Relaxed structures: MgYPd5P2

In MgYPd5P2, one Pd atom in 20 (14-fold site) was replaced by Co or Ni. All runs used one cell of 36 atoms, in which the atoms and the lattice relaxed.

Co substituting for Pd (14-fold site) in MgYPd5P2 (P4/mmm), 1 in 20, spin-polarized, relaxed in r2SCAN:
{"group": "I4/mmm", "cell": {"a": 8.16, "c": 17.015}, "sites": [["Co", "2b", 0, 0, 0.5], ["Mg", "8h", 0.2468, 0.2468, 0], ["P", "4e", 0, 0, 0.1859], ["P", "4e", 0, 0, 0.3158], ["P", "8g", 0, 0.5, 0.1849], ["Pd", "2a", 0, 0, 0], ["Pd", "4c", 0, 0.5, 0], ["Pd", "16n", 0, 0.2482, 0.3886], ["Pd", "16n", 0, 0.2502, 0.1146], ["Y", "8f", 0.25, 0.25, 0.25]]}

Co substituting for Pd (14-fold site) in MgYPd5P2 (P4/mmm), 1 in 20, spin-polarized, relaxed in PBEsol:
{"group": "I4/mmm", "cell": {"a": 8.093, "c": 16.883}, "sites": [["Co", "2b", 0, 0, 0.5], ["Mg", "8h", 0.2499, 0.2499, 0], ["P", "4e", 0, 0, 0.1859], ["P", "4e", 0, 0, 0.3167], ["P", "8g", 0, 0.5, 0.1843], ["Pd", "2a", 0, 0, 0], ["Pd", "4c", 0, 0.5, 0], ["Pd", "16n", 0, 0.2477, 0.3882], ["Pd", "16n", 0, 0.2499, 0.1145], ["Y", "8f", 0.25, 0.25, 0.25]]}

Co substituting for Pd (14-fold site) in MgYPd5P2 (P4/mmm), 1 in 20, spin-polarized, relaxed in r2SCAN+rVV10:
{"group": "I4/mmm", "cell": {"a": 8.124, "c": 16.971}, "sites": [["Co", "2b", 0, 0, 0.5], ["Mg", "8h", 0.2468, 0.2468, 0], ["P", "4e", 0, 0, 0.1859], ["P", "4e", 0, 0, 0.3157], ["P", "8g", 0, 0.5, 0.1849], ["Pd", "2a", 0, 0, 0], ["Pd", "4c", 0, 0.5, 0], ["Pd", "16n", 0, 0.2482, 0.3889], ["Pd", "16n", 0, 0.2502, 0.1143], ["Y", "8f", 0.25, 0.25, 0.25]]}

Ni substituting for Pd (14-fold site) in MgYPd5P2 (P4/mmm), 1 in 20, relaxed in r2SCAN:
{"group": "I4/mmm", "cell": {"a": 8.166, "c": 16.922}, "sites": [["Mg", "8h", 0.2499, 0.2499, 0.5], ["Ni", "2b", 0, 0, 0.5], ["P", "4e", 0, 0, 0.1858], ["P", "4e", 0, 0, 0.3164], ["P", "8g", 0, 0.5, 0.1845], ["Pd", "2a", 0, 0, 0], ["Pd", "4c", 0, 0.5, 0], ["Pd", "16n", 0, 0.2477, 0.3885], ["Pd", "16n", 0, 0.2501, 0.1143], ["Y", "8f", 0.25, 0.25, 0.25]]}

Ni substituting for Pd (14-fold site) in MgYPd5P2 (P4/mmm), 1 in 20, relaxed in PBEsol:
{"group": "I4/mmm", "cell": {"a": 8.1, "c": 16.854}, "sites": [["Mg", "8h", 0.2499, 0.2499, 0.5], ["Ni", "2b", 0, 0, 0.5], ["P", "4e", 0, 0, 0.1854], ["P", "4e", 0, 0, 0.3165], ["P", "8g", 0, 0.5, 0.1842], ["Pd", "2a", 0, 0, 0], ["Pd", "4c", 0, 0.5, 0], ["Pd", "16n", 0, 0.248, 0.3881], ["Pd", "16n", 0, 0.2501, 0.1144], ["Y", "8f", 0.25, 0.25, 0.25]]}

Ni substituting for Pd (14-fold site) in MgYPd5P2 (P4/mmm), 1 in 20, relaxed in r2SCAN+rVV10:
{"group": "I4/mmm", "cell": {"a": 8.132, "c": 16.878}, "sites": [["Mg", "8h", 0.2499, 0.2499, 0.5], ["Ni", "2b", 0, 0, 0.5], ["P", "4e", 0, 0, 0.1858], ["P", "4e", 0, 0, 0.3163], ["P", "8g", 0, 0.5, 0.1845], ["Pd", "2a", 0, 0, 0], ["Pd", "4c", 0, 0.5, 0], ["Pd", "16n", 0, 0.2477, 0.3888], ["Pd", "16n", 0, 0.2501, 0.114], ["Y", "8f", 0.25, 0.25, 0.25]]}
